Relaxed structures from a DFT study of atomic H adsorbed on Al-terminated θ-CuAl2(001) precovered with 2.2 acac per nm²

They can include metastable forms and reference structures, such as a clean host or a free molecule. Learned potentials proposed many of the starting structures, and made any amorphous part.

A slab (Al80C20Cu30H29O8), relaxed in rev-vdW-DF2 with the first 60 atoms held:
167
Lattice="13.5152 0 0 0 13.5152 0 0 0 25" pbc="T T F"
Al 2.275 0.068 6
Al 5.474 0.428 6
Al 13.447 2.275 6
Al 3.131 2.635 6
Al 7.681 2.771 6
Al 10.88 3.131 6
Al 5.338 4.978 6
Al 8.537 5.338 6
Al 13.087 5.474 6
Al 2.771 5.834 6
Al 10.744 7.681 6
Al 0.428 8.041 6
Al 4.978 8.177 6
Al 8.177 8.537 6
Al 2.635 10.384 6
Al 5.834 10.744 6
Al 10.384 10.88 6
Al 0.068 11.24 6
Al 8.041 13.087 6
Al 11.24 13.447 6
Cu 0 0 7.218
Cu 9.461 1.352 7.218
Cu 5.406 2.703 7.218
Cu 1.352 4.055 7.218
Cu 10.812 5.406 7.218
Cu 6.758 6.758 7.218
Cu 2.703 8.109 7.218
Cu 12.164 9.461 7.218
Cu 8.109 10.812 7.218
Cu 4.055 12.164 7.218
Al 3.987 0.924 8.435
Al 7.186 1.284 8.435
Al 11.736 1.419 8.435
Al 1.419 1.779 8.435
Al 9.393 3.627 8.435
Al 12.591 3.987 8.435
Al 3.627 4.122 8.435
Al 6.826 4.482 8.435
Al 1.284 6.33 8.435
Al 4.482 6.69 8.435
Al 9.033 6.826 8.435
Al 12.232 7.186 8.435
Al 6.69 9.033 8.435
Al 9.889 9.393 8.435
Al 0.924 9.529 8.435
Al 4.122 9.889 8.435
Al 12.096 11.736 8.435
Al 1.779 12.096 8.435
Al 6.33 12.232 8.435
Al 9.529 12.591 8.435
Cu 0 0 9.653
Cu 9.461 1.352 9.653
Cu 5.406 2.703 9.653
Cu 1.352 4.055 9.653
Cu 10.812 5.406 9.653
Cu 6.758 6.758 9.653
Cu 2.703 8.109 9.653
Cu 12.164 9.461 9.653
Cu 8.109 10.812 9.653
Cu 4.055 12.164 9.653
Al 2.272 0.06 10.772
Al 5.501 0.4 10.827
Al 3.1 2.606 10.796
Al 7.713 2.8 10.796
Al 5.311 5.006 10.827
Al 8.54 5.346 10.772
Al 2.762 5.83 10.776
Al 10.654 7.68 10.768
Al 0.427 7.923 10.773
Al 10.385 10.999 10.773
Al 0.158 11.241 10.768
Al 8.05 13.091 10.776
Al 11.268 0.053 10.914
Al 13.439 2.273 10.921
Al 10.888 3.133 10.921
Al 13.059 5.353 10.914
Al 4.977 8.181 10.923
Al 8.107 8.553 10.864
Al 2.705 10.368 10.864
Al 5.835 10.741 10.923
Cu 9.444 1.389 12.076
Cu 5.406 2.703 12.105
Cu 1.368 4.018 12.075
Cu 6.743 6.737 12.076
Cu 4.069 12.184 12.076
Cu 0.003 0.014 12.178
Cu 10.809 5.392 12.178
Cu 2.724 8.113 12.2
Cu 12.163 9.46 12.171
Cu 8.088 10.808 12.2
Al 12.402 7.133 12.937
Al 9.861 9.213 12.938
Al 0.951 9.708 12.938
Al 11.925 11.789 12.937
Al 3.83 1.022 12.997
Al 7.138 1.197 13.018
Al 3.674 4.209 13.019
Al 6.982 4.385 12.997
Al 1.677 6.144 13.295
Al 8.869 6.397 13.312
Al 6.848 8.892 13.348
Al 3.963 10.029 13.348
Al 1.943 12.524 13.313
Al 9.135 12.777 13.295
Al 11.661 1.445 13.386
Al 1.303 1.863 13.4
Al 9.509 3.543 13.4
Al 12.667 3.961 13.387
Al 4.556 6.703 13.373
Al 6.256 12.218 13.373
H 5.406 9.461 13.999
O 0.098 6.519 14.222
O 9.288 7.976 14.227
O 1.524 10.945 14.226
O 10.714 12.402 14.222
C 11.144 0.192 14.961
O 0.863 2.509 15.035
O 9.947 2.898 15.036
C 13.183 5.214 14.961
O 5.267 7.16 14.977
C 7.979 8.388 14.977
C 2.832 10.533 14.976
O 5.545 11.763 14.977
H 11.214 6.07 15.38
H 1.979 8.573 15.434
H 8.833 10.348 15.434
H 13.114 12.852 15.379
C 9.926 0.621 15.704
C 9.427 1.889 15.749
C 1.384 3.517 15.749
C 0.886 4.785 15.704
C 6.267 6.644 15.695
C 7.537 7.151 15.681
C 3.273 11.77 15.681
C 4.544 12.278 15.695
H 5.294 0.761 15.879
H 5.513 4.648 15.88
C 12.077 5.638 15.915
C 2.423 9.442 15.95
C 12.251 13.284 15.914
H 3.369 2.746 15.97
H 7.442 2.658 15.97
C 8.389 9.479 15.95
H 1.327 5.519 16.395
H 8.254 6.705 16.386
H 2.556 12.217 16.386
H 9.486 13.402 16.395
H 12.614 0.653 16.46
H 11.714 4.753 16.461
C 5.894 5.455 16.531
H 3.317 9.084 16.485
H 7.494 9.837 16.485
C 4.915 13.467 16.531
C 8.255 2.264 16.606
C 2.557 3.141 16.605
H 12.443 6.382 16.645
H 11.885 12.54 16.645
H 9.117 9.104 16.692
H 1.694 9.817 16.692
H 4.067 0.328 17.116
H 6.742 5.077 17.115
H 7.878 1.411 17.184
H 2.935 3.994 17.183
H 5.071 5.724 17.214
H 5.739 13.2 17.213
H 2.271 2.331 17.296
H 8.54 3.075 17.296

A slab (Al80C20Cu30H29O8), relaxed in rev-vdW-DF2 with the first 60 atoms held:
167
Lattice="13.5152 0 0 0 13.5152 0 0 0 25" pbc="T T F"
Al 2.275 0.068 6
Al 5.474 0.428 6
Al 13.447 2.275 6
Al 3.131 2.635 6
Al 7.681 2.771 6
Al 10.88 3.131 6
Al 5.338 4.978 6
Al 8.537 5.338 6
Al 13.087 5.474 6
Al 2.771 5.834 6
Al 10.744 7.681 6
Al 0.428 8.041 6
Al 4.978 8.177 6
Al 8.177 8.537 6
Al 2.635 10.384 6
Al 5.834 10.744 6
Al 10.384 10.88 6
Al 0.068 11.24 6
Al 8.041 13.087 6
Al 11.24 13.447 6
Cu 0 0 7.218
Cu 9.461 1.352 7.218
Cu 5.406 2.703 7.218
Cu 1.352 4.055 7.218
Cu 10.812 5.406 7.218
Cu 6.758 6.758 7.218
Cu 2.703 8.109 7.218
Cu 12.164 9.461 7.218
Cu 8.109 10.812 7.218
Cu 4.055 12.164 7.218
Al 3.987 0.924 8.435
Al 7.186 1.284 8.435
Al 11.736 1.419 8.435
Al 1.419 1.779 8.435
Al 9.393 3.627 8.435
Al 12.591 3.987 8.435
Al 3.627 4.122 8.435
Al 6.826 4.482 8.435
Al 1.284 6.33 8.435
Al 4.482 6.69 8.435
Al 9.033 6.826 8.435
Al 12.232 7.186 8.435
Al 6.69 9.033 8.435
Al 9.889 9.393 8.435
Al 0.924 9.529 8.435
Al 4.122 9.889 8.435
Al 12.096 11.736 8.435
Al 1.779 12.096 8.435
Al 6.33 12.232 8.435
Al 9.529 12.591 8.435
Cu 0 0 9.653
Cu 9.461 1.352 9.653
Cu 5.406 2.703 9.653
Cu 1.352 4.055 9.653
Cu 10.812 5.406 9.653
Cu 6.758 6.758 9.653
Cu 2.703 8.109 9.653
Cu 12.164 9.461 9.653
Cu 8.109 10.812 9.653
Cu 4.055 12.164 9.653
Al 5.31 5 10.744
Al 0.366 7.936 10.745
Al 5.487 0.424 10.785
Al 3.103 2.58 10.776
Al 10.902 3.126 10.77
Al 8.54 5.337 10.838
Al 2.787 5.835 10.795
Al 10.729 7.673 10.813
Al 10.385 10.89 10.764
Al 0.112 11.255 10.806
Al 11.226 13.44 10.771
Al 2.276 0.02 10.896
Al 13.477 2.292 10.908
Al 7.695 2.755 10.864
Al 13.004 5.393 10.941
Al 5.013 8.229 10.87
Al 8.221 8.553 10.851
Al 2.673 10.384 10.855
Al 5.833 10.764 10.903
Al 8.035 13.118 10.855
Cu 9.45 1.353 12.063
Cu 5.453 2.699 12.084
Cu 1.336 4.12 12.072
Cu 2.696 8.088 12.13
Cu 12.152 9.515 12.124
Cu 0.103 0.055 12.223
Cu 10.753 5.38 12.151
Cu 6.854 6.802 12.171
Cu 8.088 10.914 12.152
Cu 4.011 12.151 12.154
Al 0.923 9.637 12.909
Al 3.917 1.025 13.032
Al 11.735 1.526 12.994
Al 3.637 4.097 13.045
Al 6.847 4.463 12.973
Al 1.114 6.395 13.007
Al 4.488 6.555 13.036
Al 11.975 11.96 12.993
Al 6.275 12.47 13.07
Al 1.437 1.974 13.339
Al 9.769 3.451 13.3
Al 11.79 7.391 13.296
Al 7.004 9.03 13.285
Al 3.997 9.914 13.32
Al 7.206 1.382 13.392
Al 10.071 10.193 13.366
Al 9.353 12.828 13.423
Al 8.986 6.488 13.53
Al 12.754 3.922 13.604
Al 1.87 12.462 13.568
H 5.517 9.435 14.082
O 8.152 3.84 14.16
O 13.227 6.693 14.261
O 10.224 7.649 14.292
O 1.543 10.728 14.274
O 0.627 2.842 14.82
C 9.747 8.92 14.908
C 7.763 2.575 14.978
C 13.031 5.372 15.026
C 2.773 10.17 14.981
H 1.909 8.162 15.097
O 2.348 13.175 15.148
O 9.068 13.411 15.108
O 8.085 6.421 15.173
C 8.269 8.79 15.25
H 5.785 3.397 15.433
C 1.264 3.745 15.633
C 7.669 7.575 15.623
C 9.021 2.202 15.684
C 0.805 5.02 15.685
H 10.964 5.793 15.654
C 9.568 0.952 15.755
H 3.137 2.703 15.779
C 2.325 8.94 15.755
H 7.883 9.681 15.764
H 11.601 0.287 15.914
H 5.621 7.013 15.897
H 11.644 9.249 15.918
C 3.373 11.16 15.909
C 6.688 3.029 15.953
C 3.166 12.496 15.987
C 11.956 5.589 16.081
C 10.571 9.17 16.164
H 9.456 2.971 16.338
H 3.187 8.497 16.278
C 2.404 3.209 16.43
H 1.277 5.727 16.38
H 4.444 0.627 16.489
C 6.423 7.524 16.457
H 1.564 9.211 16.51
C 10.797 0.667 16.57
H 6.388 2.176 16.581
H 7.063 3.834 16.611
H 10.267 10.121 16.63
H 4.066 10.72 16.631
H 11.879 4.673 16.688
H 12.221 6.423 16.758
H 6.084 8.521 16.765
H 10.437 8.358 16.902
H 2.907 4.01 16.989
C 3.85 13.363 16.999
H 11.162 1.56 17.093
H 2.039 2.445 17.136
H 10.585 13.389 17.304
H 6.624 6.915 17.353
H 3.109 0.366 17.628
H 4.518 12.78 17.646

A slab (Al80C20Cu30H29O8), relaxed in rev-vdW-DF2 with the first 60 atoms held:
167
Lattice="13.5152 0 0 0 13.5152 0 0 0 25" pbc="T T F"
Al 2.275 0.068 6
Al 5.474 0.428 6
Al 13.447 2.275 6
Al 3.131 2.635 6
Al 7.681 2.771 6
Al 10.88 3.131 6
Al 5.338 4.978 6
Al 8.537 5.338 6
Al 13.087 5.474 6
Al 2.771 5.834 6
Al 10.744 7.681 6
Al 0.428 8.041 6
Al 4.978 8.177 6
Al 8.177 8.537 6
Al 2.635 10.384 6
Al 5.834 10.744 6
Al 10.384 10.88 6
Al 0.068 11.24 6
Al 8.041 13.087 6
Al 11.24 13.447 6
Cu 0 0 7.218
Cu 9.461 1.352 7.218
Cu 5.406 2.703 7.218
Cu 1.352 4.055 7.218
Cu 10.812 5.406 7.218
Cu 6.758 6.758 7.218
Cu 2.703 8.109 7.218
Cu 12.164 9.461 7.218
Cu 8.109 10.812 7.218
Cu 4.055 12.164 7.218
Al 3.987 0.924 8.435
Al 7.186 1.284 8.435
Al 11.736 1.419 8.435
Al 1.419 1.779 8.435
Al 9.393 3.627 8.435
Al 12.591 3.987 8.435
Al 3.627 4.122 8.435
Al 6.826 4.482 8.435
Al 1.284 6.33 8.435
Al 4.482 6.69 8.435
Al 9.033 6.826 8.435
Al 12.232 7.186 8.435
Al 6.69 9.033 8.435
Al 9.889 9.393 8.435
Al 0.924 9.529 8.435
Al 4.122 9.889 8.435
Al 12.096 11.736 8.435
Al 1.779 12.096 8.435
Al 6.33 12.232 8.435
Al 9.529 12.591 8.435
Cu 0 0 9.653
Cu 9.461 1.352 9.653
Cu 5.406 2.703 9.653
Cu 1.352 4.055 9.653
Cu 10.812 5.406 9.653
Cu 6.758 6.758 9.653
Cu 2.703 8.109 9.653
Cu 12.164 9.461 9.653
Cu 8.109 10.812 9.653
Cu 4.055 12.164 9.653
Al 2.27 0.076 10.747
Al 10.397 11.018 10.749
Al 8.027 13.1 10.749
Al 5.491 0.413 10.841
Al 3.097 2.605 10.779
Al 7.718 2.821 10.769
Al 5.351 4.985 10.825
Al 2.783 5.821 10.767
Al 10.664 7.682 10.753
Al 0.421 7.916 10.782
Al 0.203 11.229 10.753
Al 11.282 0.065 10.93
Al 13.43 2.274 10.912
Al 10.887 3.133 10.925
Al 8.555 5.388 10.892
Al 13.045 5.352 10.92
Al 4.995 8.21 10.859
Al 8.124 8.544 10.858
Al 2.765 10.355 10.929
Al 5.833 10.748 10.938
Cu 9.447 1.35 12.048
Cu 5.392 2.687 12.097
Cu 1.36 4.012 12.075
Cu 6.793 6.75 12.15
Cu 8.103 10.827 12.147
Cu 4.056 12.218 12.071
Cu 13.506 0.028 12.165
Cu 10.774 5.392 12.215
Cu 2.714 8.129 12.17
Cu 12.199 9.445 12.157
Al 9.895 9.252 12.895
Al 0.978 9.704 12.95
Al 11.964 11.761 12.914
Al 3.792 1.031 13
Al 7.165 1.24 13.032
Al 6.951 4.353 13.023
Al 12.353 7.126 12.97
Al 3.63 4.108 13.063
Al 4.494 6.586 13.064
Al 1.621 6.178 13.238
Al 1.898 12.499 13.243
Al 9.201 12.747 13.227
Al 9.431 3.485 13.319
Al 6.879 8.946 13.328
Al 6.312 12.261 13.286
Al 1.254 1.864 13.413
Al 12.672 3.967 13.372
Al 11.559 1.509 13.524
Al 4.115 10.182 13.519
Al 8.947 6.437 13.551
H 5.302 9.056 14.016
O 0.08 6.518 14.233
O 1.519 10.964 14.246
O 10.745 12.338 14.203
O 9.31 8.151 14.276
O 5.396 11.486 14.742
O 10.156 2.681 14.835
C 11.196 0.08 14.983
C 13.203 5.192 14.963
C 8.091 8.733 14.987
C 2.778 10.508 15.024
O 0.879 2.476 15.074
O 8.409 5.72 15.12
H 9.057 10.689 15.13
H 13.171 12.72 15.325
H 11.213 5.984 15.44
H 1.886 8.546 15.383
C 4.583 12.095 15.65
C 9.569 1.813 15.7
C 0.924 4.773 15.681
H 5.551 0.49 15.758
C 10.014 0.533 15.762
C 1.416 3.503 15.75
C 8.562 9.944 15.771
C 3.295 11.683 15.78
H 7.668 2.779 15.895
C 12.107 5.579 15.943
C 7.586 6.411 15.946
C 7.441 7.756 15.89
C 2.311 9.396 15.945
C 12.321 13.136 15.894
H 3.387 2.689 15.972
H 7.696 10.437 16.241
H 1.383 5.521 16.344
H 6.219 4.808 16.354
C 5.204 13.204 16.436
H 12.702 0.481 16.465
C 8.469 2.372 16.536
H 11.787 4.68 16.493
H 3.168 9.013 16.521
H 9.578 13.374 16.513
C 2.599 3.141 16.601
H 6.74 8.214 16.593
H 9.272 9.644 16.563
H 2.669 12.15 16.552
H 11.97 12.364 16.604
H 12.468 6.327 16.672
H 1.547 9.758 16.657
C 6.816 5.558 16.906
H 6.094 12.839 16.975
H 8.846 3.215 17.135
H 3.014 4.013 17.124
H 4.492 0.112 17.156
H 8.048 1.608 17.204
H 2.308 2.377 17.341
H 6.136 6.162 17.52
H 7.494 5.004 17.573

A slab (Al80C20Cu30H28O8), relaxed in rev-vdW-DF2 with the first 60 atoms held:
166
Lattice="13.5152 0 0 0 13.5152 0 0 0 25" pbc="T T F"
Al 2.275 0.068 6
Al 5.474 0.428 6
Al 13.447 2.275 6
Al 3.131 2.635 6
Al 7.681 2.771 6
Al 10.88 3.131 6
Al 5.338 4.978 6
Al 8.537 5.338 6
Al 13.087 5.474 6
Al 2.771 5.834 6
Al 10.744 7.681 6
Al 0.428 8.041 6
Al 4.978 8.177 6
Al 8.177 8.537 6
Al 2.635 10.384 6
Al 5.834 10.744 6
Al 10.384 10.88 6
Al 0.068 11.24 6
Al 8.041 13.087 6
Al 11.24 13.447 6
Cu 0 0 7.218
Cu 9.461 1.352 7.218
Cu 5.406 2.703 7.218
Cu 1.352 4.055 7.218
Cu 10.812 5.406 7.218
Cu 6.758 6.758 7.218
Cu 2.703 8.109 7.218
Cu 12.164 9.461 7.218
Cu 8.109 10.812 7.218
Cu 4.055 12.164 7.218
Al 3.987 0.924 8.435
Al 7.186 1.284 8.435
Al 11.736 1.419 8.435
Al 1.419 1.779 8.435
Al 9.393 3.627 8.435
Al 12.591 3.987 8.435
Al 3.627 4.122 8.435
Al 6.826 4.482 8.435
Al 1.284 6.33 8.435
Al 4.482 6.69 8.435
Al 9.033 6.826 8.435
Al 12.232 7.186 8.435
Al 6.69 9.033 8.435
Al 9.889 9.393 8.435
Al 0.924 9.529 8.435
Al 4.122 9.889 8.435
Al 12.096 11.736 8.435
Al 1.779 12.096 8.435
Al 6.33 12.232 8.435
Al 9.529 12.591 8.435
Cu 0 0 9.653
Cu 9.461 1.352 9.653
Cu 5.406 2.703 9.653
Cu 1.352 4.055 9.653
Cu 10.812 5.406 9.653
Cu 6.758 6.758 9.653
Cu 2.703 8.109 9.653
Cu 12.164 9.461 9.653
Cu 8.109 10.812 9.653
Cu 4.055 12.164 9.653
Al 2.28 0.062 10.771
Al 5.499 0.404 10.815
Al 3.107 2.611 10.814
Al 7.705 2.795 10.815
Al 5.313 5.002 10.815
Al 8.532 5.344 10.771
Al 2.765 5.829 10.772
Al 10.627 7.691 10.773
Al 0.419 7.924 10.773
Al 10.393 10.997 10.773
Al 0.185 11.231 10.773
Al 8.047 13.092 10.772
Al 11.271 0.053 10.917
Al 13.441 2.272 10.931
Al 10.886 3.134 10.931
Al 13.056 5.353 10.917
Al 4.975 8.183 10.93
Al 8.056 8.568 10.918
Al 2.756 10.354 10.918
Al 5.837 10.738 10.93
Cu 9.435 1.386 12.079
Cu 5.406 2.703 12.116
Cu 1.377 4.02 12.079
Cu 6.723 6.731 12.077
Cu 4.089 12.19 12.077
Cu 0.014 0.007 12.18
Cu 10.799 5.399 12.18
Cu 2.71 8.096 12.181
Cu 12.164 9.461 12.181
Cu 8.102 10.825 12.181
Al 12.389 7.135 12.944
Al 9.837 9.235 12.946
Al 0.975 9.686 12.946
Al 11.938 11.787 12.944
Al 3.851 0.999 13.015
Al 7.112 1.15 13.016
Al 3.7 4.256 13.016
Al 6.961 4.407 13.015
Al 1.665 6.151 13.286
Al 8.853 6.444 13.285
Al 1.959 12.478 13.285
Al 9.148 12.77 13.286
Al 11.654 1.45 13.387
Al 1.325 1.847 13.392
Al 9.487 3.559 13.392
Al 12.673 3.956 13.387
Al 4.549 6.783 13.389
Al 6.658 8.948 13.387
Al 4.154 9.973 13.387
Al 6.263 12.138 13.389
O 0.092 6.518 14.224
O 9.22 8.016 14.223
O 1.592 10.905 14.223
O 10.72 12.404 14.224
C 11.149 0.195 14.963
O 0.853 2.513 15.01
O 9.959 2.893 15.01
C 13.177 5.211 14.963
O 5.215 7.248 15.01
C 7.911 8.439 14.963
C 2.901 10.482 14.963
O 5.597 11.674 15.01
H 11.205 6.065 15.376
H 2.057 8.508 15.385
H 8.755 10.413 15.385
H 13.122 12.857 15.376
C 9.934 0.628 15.708
C 9.435 1.896 15.739
C 1.376 3.511 15.739
C 0.877 4.778 15.709
C 6.213 6.719 15.733
C 7.482 7.218 15.701
C 3.33 11.703 15.701
C 4.598 12.202 15.734
H 5.383 0.669 15.937
H 5.428 4.737 15.936
C 12.068 5.633 15.913
C 2.484 9.376 15.918
C 8.328 9.545 15.918
C 12.259 13.288 15.913
H 3.357 2.726 15.954
H 7.454 2.678 15.953
H 1.315 5.506 16.407
H 8.211 6.777 16.395
H 2.6 12.144 16.395
H 9.497 13.415 16.407
H 12.623 0.658 16.458
H 11.703 4.748 16.457
H 3.37 9.019 16.465
H 7.441 9.902 16.465
C 8.265 2.286 16.592
C 2.546 3.12 16.593
C 5.825 5.543 16.579
H 12.43 6.377 16.645
H 9.075 9.184 16.648
H 1.737 9.738 16.648
H 11.897 12.544 16.645
C 4.986 13.378 16.58
H 4.139 0.249 17.161
H 7.884 1.439 17.177
H 2.928 3.967 17.177
H 6.673 5.156 17.159
H 2.256 2.306 17.276
H 8.554 3.101 17.274
H 5.013 5.828 17.268
H 5.799 13.092 17.268
